Relaxed structures: R-3m Bi(01-12) on I-42d CdSiAs2(110)

6 cells of Bi(01-12) on 3 of CdSiAs2(110), with [2-312] along [001]; the film is strained by +4.7% and +0.4% in the plane and −1.0% along its normal. The learned potential PET-MAD placed the film on the substrate, for up to three pairs of terminations. DFT then relaxed up to 6 Å on each side of the interface, with the rest of the substrate held and the rest of the film rigid, and the same atoms of each slab alone.

The interface (As66Bi48Cd33Si33), relaxed in r2SCAN+rVV10:
180
Lattice="-8.675 6.6295 0 -3.262 -13.259 0 0 0 48" pbc="T T F"
As -7.456 -7.244 7.121
As -9.26 -0.614 7.121
As -2.39 -0.614 7.121
As -3.451 -10.822 7.616
As -5.256 -4.192 7.616
As -7.06 2.437 7.616
Cd -7.915 -9.669 8.016
Cd -9.719 -3.039 8.016
Cd -2.849 -3.039 8.016
Si -5.571 -6.491 8.072
Si -7.376 0.138 8.072
Si -0.505 0.138 8.072
As -4.056 -7.537 9.502
As -5.86 -0.908 9.502
As -7.665 5.722 9.502
Cd -8.401 -6.652 9.59
Cd -10.206 -0.022 9.59
Cd -3.335 -0.023 9.59
Si -4.199 -9.91 9.659
Si -6.004 -3.28 9.659
Si -7.808 3.349 9.659
As -6.431 -10.663 9.92
As -8.235 -4.034 9.92
As -1.364 -4.034 9.92
As -3.013 -10.616 11.609
As -4.817 -3.987 11.609
As -6.622 2.643 11.609
Cd -11.918 -6.613 11.796
Cd -5.048 -6.613 11.796
Si -9.432 -3.316 11.806
Si -2.561 -3.316 11.806
Cd -6.852 0.017 11.796
Si -4.366 3.314 11.806
As -7.513 -7.586 11.937
As -9.317 -0.957 11.937
As -2.446 -0.957 11.937
As -8.422 -4.277 13.701
As -1.551 -4.277 13.701
As -3.355 2.352 13.701
Cd -4.164 -9.944 13.87
Si -8.502 -6.63 13.87
Si -1.631 -6.63 13.87
Cd -5.968 -3.315 13.87
Si -3.435 0 13.87
Cd -7.773 3.315 13.87
As -10.75 -7.324 14.038
As -3.879 -7.324 14.038
As -5.684 -0.695 14.038
As -7.315 -7.324 15.787
As -9.119 -0.695 15.787
As -2.249 -0.695 15.787
Si -5.066 -6.63 15.956
Cd -9.404 -3.315 15.956
Cd -2.533 -3.315 15.956
Si -6.871 0 15.956
Si 0 0 15.956
Cd -4.338 3.315 15.956
As -3.182 -10.907 16.124
As -4.986 -4.277 16.124
As -6.791 2.352 16.124
As -4.084 -7.592 17.873
As -5.889 -0.963 17.873
As -7.693 5.667 17.873
Si -4.164 -9.944 18.042
Cd -8.502 -6.63 18.042
Cd -1.631 -6.63 18.042
Si -5.968 -3.315 18.042
Cd -3.435 0 18.042
Si -7.773 3.315 18.042
As -6.413 -10.639 18.21
As -8.217 -4.009 18.21
As -1.346 -4.01 18.21
As -2.977 -10.639 19.959
As -4.782 -4.01 19.959
As -6.586 2.62 19.959
Cd -5.066 -6.63 20.128
Si -9.404 -3.315 20.128
Si -2.533 -3.315 20.128
Cd -6.871 0 20.128
Cd 0 0 20.128
Si -4.338 3.315 20.128
As -7.52 -7.592 20.296
As -9.324 -0.963 20.296
As -2.453 -0.963 20.296
As -8.422 -4.277 22.045
As -1.551 -4.277 22.045
As -3.355 2.352 22.045
Cd -4.164 -9.944 22.214
Si -8.502 -6.63 22.214
Si -1.631 -6.63 22.214
Cd -5.968 -3.315 22.214
Si -3.435 0 22.214
Cd -7.773 3.315 22.214
As -10.75 -7.324 22.382
As -3.879 -7.324 22.382
As -5.684 -0.695 22.382
As -7.296 -7.351 24.113
As -9.11 -0.728 24.12
As -2.247 -0.685 24.142
Si -3.256 -13.234 24.294
Si -5.067 -6.607 24.283
Cd -9.388 -3.356 24.328
Cd -2.547 -3.303 24.288
Si -6.873 0.013 24.293
Cd -4.324 3.285 24.32
As -3.195 -10.881 24.474
As -4.997 -4.253 24.471
As -6.788 2.365 24.458
As -4.12 -7.568 26.212
As -5.916 -0.939 26.235
As -7.671 5.678 26.201
Cd -1.669 -6.622 26.324
Si -4.197 -9.937 26.404
Cd -8.452 -6.684 26.382
Si -5.951 -3.306 26.421
Cd -3.469 0.008 26.387
Si -7.794 3.315 26.372
As -1.351 -4.029 26.531
As -6.446 -10.648 26.613
As -8.189 -4.072 26.582
Cd -5.489 -6.467 28.175
Cd -3.408 -13.065 28.275
Cd -7.172 0.195 28.261
As -3.112 -10.441 28.418
As -4.788 -3.872 28.431
Si -9.465 -3.29 28.405
As -6.747 2.8 28.406
Si -2.39 -3.321 28.528
Si -4.443 3.379 28.468
As -9.495 -0.973 28.629
As -2.443 -0.995 28.614
As -7.801 -7.561 28.847
Bi -8.944 -4.165 31.004
Bi -4.299 2.199 31.036
Bi -0.997 -3.66 31.17
Bi -5.663 -2.635 31.182
Bi -3.209 -0.706 31.24
Bi -10.327 -1.393 31.34
Bi -6.991 4.601 31.275
Bi -4.932 -9.568 31.353
Bi -11.508 -5.875 31.376
Bi -6.622 -7.004 31.527
Bi -4.067 -5.262 31.462
Bi -7.906 0.426 31.465
Bi -4.753 -9.698 34.423
Bi -6.021 -2.415 34.37
Bi -6.521 4.614 34.411
Bi -3.289 -12.4 34.463
Bi -3.74 -5.29 34.501
Bi -8.586 -4.074 34.523
Bi -1.23 -3.507 34.482
Bi -7.404 0.325 34.495
Bi -4.904 2.039 34.503
Bi -2.241 -7.973 34.573
Bi -7.307 -6.816 34.612
Bi -2.594 -0.828 34.576
Bi -5.237 -9.578 37.827
Bi -6.691 -6.87 37.823
Bi -11.573 -5.765 37.823
Bi -4.15 -5.158 37.827
Bi -9.031 -4.054 37.827
Bi -5.604 -2.45 37.823
Bi -10.485 -1.345 37.823
Bi -3.062 -0.739 37.827
Bi -7.944 0.366 37.827
Bi -4.517 1.969 37.823
Bi -9.398 3.074 37.823
Bi -6.856 4.786 37.827
Bi -3.395 -12.329 40.868
Bi -4.817 -9.628 40.869
Bi -2.308 -7.909 40.868
Bi -7.189 -6.804 40.868
Bi -3.73 -5.208 40.869
Bi -8.611 -4.103 40.869
Bi -1.22 -3.489 40.868
Bi -6.102 -2.384 40.868
Bi -2.642 -0.789 40.869
Bi -7.523 0.316 40.869
Bi -5.014 2.035 40.868
Bi -6.436 4.736 40.869

The strained slab of R-3m Bi(01-12) alone (Bi48), relaxed in r2SCAN+rVV10:
48
Lattice="-8.675 6.6295 0 -3.262 -13.259 0 0 0 23.04" pbc="T T F"
Bi -5.125 -9.583 6.749
Bi -6.556 -6.882 6.742
Bi -11.435 -5.775 6.74
Bi -8.918 -4.058 6.749
Bi -5.468 -2.46 6.742
Bi -10.35 -1.356 6.742
Bi -7.832 0.361 6.749
Bi -4.383 1.959 6.742
Bi -9.263 3.063 6.742
Bi -6.745 4.782 6.749
Bi -4.039 -5.163 6.75
Bi -2.949 -0.743 6.75
Bi -3.216 -12.349 9.76
Bi -4.671 -9.642 9.765
Bi -2.128 -7.929 9.76
Bi -7.009 -6.824 9.76
Bi -3.583 -5.222 9.765
Bi -8.466 -4.117 9.765
Bi -1.04 -3.51 9.76
Bi -5.922 -2.406 9.76
Bi -2.497 -0.803 9.765
Bi -7.377 0.302 9.765
Bi -4.835 2.014 9.76
Bi -6.29 4.723 9.764
Bi -5.272 -9.624 13.257
Bi -6.726 -6.916 13.253
Bi -11.607 -5.811 13.253
Bi -4.184 -5.204 13.257
Bi -9.066 -4.099 13.257
Bi -5.639 -2.496 13.253
Bi -10.52 -1.391 13.253
Bi -3.097 -0.784 13.257
Bi -7.978 0.32 13.257
Bi -4.552 1.924 13.253
Bi -9.433 3.029 13.253
Bi -6.891 4.74 13.257
Bi -3.43 -12.374 16.299
Bi -4.852 -9.674 16.299
Bi -2.343 -7.955 16.299
Bi -7.224 -6.85 16.299
Bi -3.764 -5.254 16.299
Bi -8.646 -4.149 16.299
Bi -1.255 -3.535 16.299
Bi -6.136 -2.43 16.299
Bi -2.677 -0.834 16.299
Bi -7.558 0.271 16.299
Bi -5.049 1.99 16.299
Bi -6.471 4.69 16.299
